Relaxed structures: In0.25Al0.1875Ga0.5625As/Al0.625Ga0.375As0.9375Sb0.0625 on GaAs(001)

Each layer is strained to the substrate's lattice, and an alloy is one quasirandom cell.

A superlattice of the two layers (Al20As46Ga21In7Sb2), relaxed in r2SCAN:
96
Lattice="7.9917 0 0 0 7.9917 0 0 0 34.7839" pbc="T T T"
Ga 0.006 4.022 0.729
In 4.03 7.973 0.741
In 7.96 7.973 0.727
Ga 3.991 4.022 0.774
As 1.976 4.087 2.15
As 6.021 4.001 2.196
As 1.994 7.886 2.307
As 6 0.006 2.416
In 1.97 2.036 3.723
Al 6.02 2.057 3.717
Ga 1.971 5.941 3.728
Al 6.014 5.942 3.711
As 3.997 5.883 5.087
As 4.093 2.102 5.172
As 7.984 5.976 5.187
As 7.895 1.998 5.274
Ga 4.004 4.013 6.633
Ga 7.98 4.007 6.641
In 4.008 7.967 6.633
Ga 7.977 7.965 6.659
As 1.997 3.996 8.033
As 5.991 4.002 8.048
As 1.911 7.989 8.162
As 6.081 7.98 8.183
Ga 1.98 2.046 9.515
Al 6.009 2.042 9.509
Ga 1.979 5.945 9.511
Ga 6.006 5.943 9.503
As 4.001 2.083 10.903
As 7.983 2.104 10.94
As 4.008 5.913 10.883
As 7.973 5.892 10.919
Ga 4.02 4.012 12.398
Ga 7.963 4.013 12.442
In 4.016 7.982 12.436
In 7.966 7.981 12.442
As 2.007 4.085 13.778
As 5.98 3.997 13.909
As 1.998 7.897 14.017
As 5.987 0.01 14.11
Al 5.988 2.047 15.427
In 1.998 2.074 15.394
Ga 2.006 5.913 15.383
Al 5.992 5.954 15.412
As 0.018 5.934 16.816
As 3.983 5.943 16.829
As 4.072 2.043 16.925
As 7.906 2.046 16.921
Al 0.093 7.963 18.187
Ga 3.93 7.967 18.216
Al 7.984 4.017 18.344
Ga 4.008 4.018 18.353
As 1.996 4.001 19.749
As 1.996 7.988 19.707
Sb 6.007 7.974 19.735
As 6 4.018 19.781
Al 2 1.995 21.149
Al 2.001 5.999 21.157
Al 5.99 2.088 21.251
Ga 5.991 5.923 21.276
As 0.024 2.009 22.614
As 3.97 2.009 22.616
As 0.031 5.984 22.628
As 3.965 5.984 22.631
Al 0.004 0.002 24.022
Al 3.993 0.002 24.024
Al 0.017 3.995 24.04
Al 3.979 3.995 24.042
As 1.999 0.003 25.438
As 5.994 0.001 25.432
As 1.999 3.992 25.446
As 5.994 3.996 25.44
Al 1.996 2.004 26.843
Ga 1.998 5.986 26.843
Ga 5.993 1.992 26.862
Ga 5.994 6.001 26.862
As 0.017 2.006 28.264
As 3.978 2.002 28.261
As 0.015 5.988 28.269
As 3.981 5.992 28.267
Al 0.101 0.003 29.655
Ga 3.918 0.003 29.668
Al 0.009 3.993 29.689
Ga 3.993 3.993 29.685
As 2 3.993 31.108
As 5.996 3.977 31.09
As 2.001 0.005 31.185
Sb 5.998 0.016 31.185
Al 2.005 2.039 32.578
Ga 5.986 5.865 32.606
Al 2.007 5.956 32.563
Al 5.983 2.141 32.676
As 0.022 2.107 34.017
As 3.971 2.114 34.043
As 0.002 5.891 33.97
As 3.995 5.883 33.995
